Relaxed surfaces of Tb5Sb4Te (Immm)

Miller indices refer to the conventional cell with roughly a = 4.4 Å, b = 6.2 Å, c = 22.0 Å. A slab's termination, or an adsorbate's site, needn't be the most stable one. Unless it was free, the lattice is the bulk crystal's, which may come from another functional.

A (010) slab (12 Sb, 15 Tb and 3 Te atoms), relaxed in RPBE:
30
Lattice="4.4412 0 0 0 22.2189 0 0 0 21.6597" pbc="T T F"
Sb 2.221 6.65 7.55
Te 2.221 11.109 7.543
Sb 2.221 15.569 7.55
Sb 2.221 2.205 7.59
Sb 2.221 20.014 7.59
Tb 0 0 7.808
Tb 0 4.415 7.829
Tb 0 17.804 7.829
Tb 0 8.768 7.857
Tb 0 13.451 7.857
Te 0 0 10.83
Tb 2.221 2.307 10.83
Sb 0 4.46 10.83
Tb 2.221 6.67 10.83
Sb 0 8.906 10.83
Tb 2.221 11.109 10.83
Sb 0 13.313 10.83
Tb 2.221 15.549 10.83
Sb 0 17.759 10.83
Tb 2.221 19.911 10.83
Tb 0 4.415 13.831
Tb 0 8.768 13.802
Tb 0 13.451 13.802
Tb 0 17.804 13.831
Tb 0 0 13.852
Sb 2.221 2.205 14.069
Sb 2.221 6.65 14.11
Te 2.221 11.109 14.117
Sb 2.221 15.569 14.11
Sb 2.221 20.014 14.069

A (010) slab with N added as an adsorbate (1 N, 24 Sb, 30 Tb and 6 Te atoms), relaxed in RPBE with the first 40 atoms held:
61
Lattice="8.8824 0 0 0 22.2189 0 0 0 21.6597" pbc="T T F"
Sb 2.221 2.205 6.34
Sb 6.662 2.205 6.34
Sb 2.221 6.65 6.3
Sb 6.662 6.65 6.3
Te 2.221 11.109 6.293
Te 6.662 11.109 6.293
Sb 2.221 15.569 6.3
Sb 6.662 15.569 6.3
Sb 2.221 20.014 6.34
Sb 6.662 20.014 6.34
Tb 0 0 6.558
Tb 4.441 0 6.558
Tb 0 4.415 6.579
Tb 4.441 4.415 6.579
Tb 0 8.768 6.607
Tb 4.441 8.768 6.607
Tb 0 13.451 6.607
Tb 4.441 13.451 6.607
Tb 0 17.804 6.579
Tb 4.441 17.804 6.579
Te 0 0 9.58
Te 4.441 0 9.58
Tb 2.221 2.307 9.58
Tb 6.662 2.307 9.58
Sb 0 4.46 9.58
Sb 4.441 4.46 9.58
Tb 2.221 6.67 9.58
Tb 6.662 6.67 9.58
Sb 0 8.906 9.58
Sb 4.441 8.906 9.58
Tb 2.221 11.109 9.58
Tb 6.662 11.109 9.58
Sb 0 13.313 9.58
Sb 4.441 13.313 9.58
Tb 2.221 15.549 9.58
Tb 6.662 15.549 9.58
Sb 0 17.759 9.58
Sb 4.441 17.759 9.58
Tb 2.221 19.911 9.58
Tb 6.662 19.911 9.58
Tb 4.591 4.322 12.582
Tb 8.733 4.322 12.582
Tb 4.481 13.507 12.556
Tb 8.843 13.507 12.556
Tb 0.006 17.82 12.58
Tb 4.436 17.82 12.58
Tb 0.031 22.183 12.598
Tb 4.41 22.183 12.598
Tb 0.249 8.73 12.691
Tb 4.192 8.73 12.691
Sb 6.662 2.082 12.847
Sb 2.221 2.201 12.778
Sb 2.221 6.248 12.831
Te 6.662 11.115 12.837
Te 2.221 11.371 12.772
Sb 2.221 15.607 12.842
Sb 2.221 20.003 12.832
Sb 6.662 20.013 12.805
Sb 6.662 6.672 12.853
Sb 6.662 15.634 12.874
N 2.221 8.269 13.483

A (010) slab with N added as an adsorbate (1 N, 24 Sb, 30 Tb and 6 Te atoms), relaxed in RPBE with the first 40 atoms held:
61
Lattice="8.8824 0 0 0 22.2189 0 0 0 21.6597" pbc="T T F"
Sb 2.221 2.205 6.34
Sb 6.662 2.205 6.34
Sb 2.221 6.65 6.3
Sb 6.662 6.65 6.3
Te 2.221 11.109 6.293
Te 6.662 11.109 6.293
Sb 2.221 15.569 6.3
Sb 6.662 15.569 6.3
Sb 2.221 20.014 6.34
Sb 6.662 20.014 6.34
Tb 0 0 6.558
Tb 4.441 0 6.558
Tb 0 4.415 6.579
Tb 4.441 4.415 6.579
Tb 0 8.768 6.607
Tb 4.441 8.768 6.607
Tb 0 13.451 6.607
Tb 4.441 13.451 6.607
Tb 0 17.804 6.579
Tb 4.441 17.804 6.579
Te 0 0 9.58
Te 4.441 0 9.58
Tb 2.221 2.307 9.58
Tb 6.662 2.307 9.58
Sb 0 4.46 9.58
Sb 4.441 4.46 9.58
Tb 2.221 6.67 9.58
Tb 6.662 6.67 9.58
Sb 0 8.906 9.58
Sb 4.441 8.906 9.58
Tb 2.221 11.109 9.58
Tb 6.662 11.109 9.58
Sb 0 13.313 9.58
Sb 4.441 13.313 9.58
Tb 2.221 15.549 9.58
Tb 6.662 15.549 9.58
Sb 0 17.759 9.58
Sb 4.441 17.759 9.58
Tb 2.221 19.911 9.58
Tb 6.662 19.911 9.58
Tb 4.441 4.288 12.589
Tb 0 8.651 12.644
Tb 4.441 8.919 12.561
Tb 0 13.481 12.555
Tb 4.441 13.47 12.556
Tb 0 17.806 12.579
Tb 4.441 17.803 12.582
Tb 0 22.191 12.606
Tb 4.441 22.209 12.607
Tb 0 4.541 12.657
Sb 2.201 2.159 12.808
Sb 6.682 2.159 12.808
Sb 2.225 19.996 12.814
Sb 6.658 19.996 12.814
Sb 2.44 6.643 12.856
Sb 6.442 6.643 12.856
Te 2.206 11.156 12.869
Te 6.676 11.156 12.869
Sb 2.222 15.578 12.862
Sb 6.66 15.578 12.862
N 0 6.622 13.33

A (010) slab (24 Sb, 30 Tb and 6 Te atoms), relaxed in RPBE with the first 40 atoms held:
60
Lattice="8.8824 0 0 0 22.2189 0 0 0 21.6597" pbc="T T F"
Sb 2.221 2.205 6.34
Sb 6.662 2.205 6.34
Sb 2.221 6.65 6.3
Sb 6.662 6.65 6.3
Te 2.221 11.109 6.293
Te 6.662 11.109 6.293
Sb 2.221 15.569 6.3
Sb 6.662 15.569 6.3
Sb 2.221 20.014 6.34
Sb 6.662 20.014 6.34
Tb 0 0 6.558
Tb 4.441 0 6.558
Tb 0 4.415 6.579
Tb 4.441 4.415 6.579
Tb 0 8.768 6.607
Tb 4.441 8.768 6.607
Tb 0 13.451 6.607
Tb 4.441 13.451 6.607
Tb 0 17.804 6.579
Tb 4.441 17.804 6.579
Te 0 0 9.58
Te 4.441 0 9.58
Tb 2.221 2.307 9.58
Tb 6.662 2.307 9.58
Sb 0 4.46 9.58
Sb 4.441 4.46 9.58
Tb 2.221 6.67 9.58
Tb 6.662 6.67 9.58
Sb 0 8.906 9.58
Sb 4.441 8.906 9.58
Tb 2.221 11.109 9.58
Tb 6.662 11.109 9.58
Sb 0 13.313 9.58
Sb 4.441 13.313 9.58
Tb 2.221 15.549 9.58
Tb 6.662 15.549 9.58
Sb 0 17.759 9.58
Sb 4.441 17.759 9.58
Tb 2.221 19.911 9.58
Tb 6.662 19.911 9.58
Tb 0 -0.001 12.606
Tb 4.441 -0.001 12.606
Tb 0 4.411 12.581
Tb 4.441 4.411 12.581
Tb 0.001 8.764 12.554
Tb 4.441 8.764 12.554
Tb 0 13.454 12.554
Tb 4.442 13.454 12.554
Tb 0 17.807 12.581
Tb 4.441 17.807 12.581
Sb 2.221 2.205 12.813
Sb 6.662 2.204 12.813
Sb 2.221 20.013 12.813
Sb 6.662 20.013 12.813
Sb 2.221 6.648 12.86
Sb 6.662 6.649 12.86
Te 2.221 11.109 12.864
Te 6.662 11.109 12.863
Sb 2.221 15.569 12.86
Sb 6.662 15.569 12.86

A (105) slab with N added as an adsorbate (1 N, 12 Sb, 15 Tb and 3 Te atoms), relaxed in RPBE with the first 20 atoms held:
31
Lattice="6.2797 0 0 -3.1398 15.7066 0 0 0 21.8174" pbc="T T F"
Sb 3.14 0.021 6.39
Sb 0 3.137 6.369
Sb 3.14 6.308 6.397
Te 0 9.414 6.431
Sb 3.14 12.544 6.383
Tb 3.14 3.146 6.646
Tb 0 6.195 6.65
Tb 3.14 15.699 6.648
Tb 3.14 9.433 6.701
Tb 0 12.653 6.673
Tb 0 3.08 9.584
Sb 3.14 3.165 9.649
Tb 3.14 0.011 9.657
Te 0 6.288 9.659
Tb 3.14 6.288 9.659
Sb 3.14 9.411 9.669
Tb 0 9.497 9.733
Sb 0 12.581 9.662
Tb 3.14 12.566 9.66
Sb 3.14 15.702 9.655
Tb 2.954 3.292 12.745
Tb 3.114 9.558 12.677
Tb -0.012 12.589 12.685
Tb 3.109 15.619 12.653
Te -0.205 3.021 12.768
Tb 0.504 6.19 12.838
Sb 3.091 0.008 12.921
Sb 3.615 6.49 12.914
Sb 0.012 9.41 12.9
Sb 3.124 12.583 12.946
N 2.173 5.104 13.664

A (105) slab (12 Sb, 15 Tb and 3 Te atoms), relaxed in RPBE with the first 20 atoms held:
30
Lattice="6.2797 0 0 -3.1398 15.7066 0 0 0 21.8174" pbc="T T F"
Sb 3.14 0.021 6.39
Sb 0 3.137 6.369
Sb 3.14 6.308 6.397
Te 0 9.414 6.431
Sb 3.14 12.544 6.383
Tb 3.14 3.146 6.646
Tb 0 6.195 6.65
Tb 3.14 15.699 6.648
Tb 3.14 9.433 6.701
Tb 0 12.653 6.673
Tb 0 3.08 9.584
Sb 3.14 3.165 9.649
Tb 3.14 0.011 9.657
Te 0 6.288 9.659
Tb 3.14 6.288 9.659
Sb 3.14 9.411 9.669
Tb 0 9.497 9.733
Sb 0 12.581 9.662
Tb 3.14 12.566 9.66
Sb 3.14 15.702 9.655
Tb 3.142 3.139 12.62
Tb 3.142 15.628 12.646
Tb 0.004 6.386 12.673
Tb 3.143 9.438 12.674
Tb 0.004 12.586 12.672
Sb 3.142 0.033 12.945
Te 0.002 3.167 12.881
Sb 3.144 6.27 12.92
Sb 3.143 12.554 12.938
Sb 0.003 9.439 12.953
